Relaxed surfaces of BeGa2S4 (I-4)

Miller indices refer to the conventional cell with roughly a = 5.1 Å, c = 10.3 Å. A slab's termination, or an adsorbate's site, needn't be the most stable one. Unless it was free, the lattice is the bulk crystal's, which may come from another functional.

A (101) slab (3 Be, 6 Ga and 12 S atoms), relaxed in PBEsol with the first 7 atoms held:
21
Lattice="5.0523 0 0 -2.5262 5.7215 0 0 0 26.5275" pbc="T T F"
S 1.406 5.197 11.503
Be 2.526 3.491 12.063
S 1.27 1.844 12.502
Ga 2.526 0.072 13.197
S -1.406 4.088 13.757
Ga 0 2.375 14.33
S 3.782 0.603 15.024
S 3.956 1.697 6.944
Be 4.767 0.235 7.979
S 1.272 4.131 7.95
Ga 2.589 2.325 8.526
S 1.192 0.646 9.315
Ga -0.024 4.567 9.773
S 3.741 2.845 10.501
S 1.396 2.936 16.076
Be 2.549 1.281 16.567
S -1.123 5.268 17.029
Ga 0.065 3.435 17.835
S 3.609 1.801 18.38
Ga 2.237 5.607 18.396
S 1.31 4.048 19.61

A (100) slab (5 Be, 10 Ga and 20 S atoms), relaxed in PBEsol:
35
Lattice="5.0523 0 0 0 10.2672 0 0 0 26.8562" pbc="T T F"
S 3.812 9.056 6.911
S 1.387 6.274 7.046
Ga 0.01 7.604 8.09
Be 2.217 5.513 8.649
Ga 2.847 9.83 8.686
S 1.243 3.866 9.464
S 3.944 1.311 9.619
S 3.704 6.472 9.638
S 1.118 8.967 9.746
Be 0.023 0.051 10.92
Ga 2.51 2.591 10.879
Ga 5.022 5.139 10.91
S 3.805 9.016 12.026
S 1.132 1.314 12.162
S 1.404 6.413 12.175
S 3.772 3.844 12.306
Ga 2.526 0.019 13.428
Be 2.526 5.137 13.428
Ga 0 7.704 13.428
S 1.281 3.844 14.551
S 3.921 1.314 14.694
S 3.649 6.413 14.681
S 1.248 9.016 14.83
Be 5.029 0.051 15.937
Ga 0.03 5.139 15.947
Ga 2.542 2.591 15.978
S 3.934 8.967 17.11
S 1.108 1.311 17.237
S 1.348 6.472 17.219
S 3.81 3.866 17.392
Be 2.836 5.513 18.208
Ga 2.205 9.83 18.17
Ga 5.042 7.604 18.766
S 3.666 6.274 19.81
S 1.24 9.056 19.945

A (103) slab (4 Be, 8 Ga and 16 S atoms), relaxed in PBEsol with the first 12 atoms held:
28
Lattice="5.0523 0 0 -2.5262 9.1535 0 0 0 24.4903" pbc="T T F"
Ga 2.526 3.667 10.078
S 1.12 5.438 10.429
Ga 2.526 7.198 10.786
S 1.27 9.081 11.06
Be 0 1.575 11.495
S 3.932 3.335 11.853
S -1.27 6.753 12.637
Ga 0 8.637 12.912
S 1.12 1.255 13.262
Ga 2.526 3.015 13.62
S 1.27 4.898 13.894
Be 2.526 6.546 14.328
S 4.175 0.59 6.792
S 1.009 6.056 6.825
Ga 2.198 7.708 7.525
Ga -0.205 2.079 8.221
S 3.767 4.041 8.163
Be 0.046 5.717 8.592
S -1.14 7.499 8.989
S 1.31 1.721 9.807
S 1.42 8.331 14.667
S 3.797 2.551 15.423
Ga 0.063 4.442 15.862
S -1.417 6.248 16.112
Ga -0.249 8.168 16.209
Be 2.241 2.415 16.816
S 1.554 0.619 17.411
S 1.28 3.969 17.607

A (102) slab (6 Be, 12 Ga and 24 S atoms), relaxed in PBEsol with the first 14 atoms held:
42
Lattice="5.0523 0 0 0 14.4055 0 0 0 23.1457" pbc="T T F"
S 3.796 5.617 10.571
Ga 0 0.115 10.673
S 3.647 1.921 10.668
Ga 0 3.716 10.673
Be 0 7.318 10.673
S 3.932 9.114 10.678
S 3.782 12.619 10.774
S 1.27 11.048 12.371
S 1.406 0.139 12.479
Ga 2.526 5.546 12.473
S 1.12 7.352 12.469
Ga 2.526 9.147 12.473
Be 2.526 12.748 12.473
S 1.256 3.645 12.575
S 4.21 5.479 6.24
S 3.493 1.917 6.998
S 3.77 9.138 6.982
S 3.847 12.524 6.968
Ga 4.733 3.615 7.384
Ga 4.827 7.192 7.396
Be 4.755 10.912 7.568
S 1.247 0.206 8.747
Be 2.545 1.865 8.812
Ga 2.614 12.781 8.775
S 1.388 3.731 8.874
Ga 2.475 9.135 8.925
S 1.313 7.144 9.004
S 1.152 10.932 8.966
S 3.909 2.058 14.134
Ga 0.047 0.009 14.315
Be 5.03 3.806 14.261
S 3.955 5.609 14.26
S 3.781 9.006 14.345
S 3.624 12.722 14.312
Ga 0.061 10.943 14.378
Ga 2.208 1.967 15.531
Be 2.247 9.182 15.739
Ga 2.317 5.796 15.787
S 1.11 3.874 16.085
S 1.252 0.158 16.223
S 1.234 10.81 16.223
S 1.573 7.541 16.73
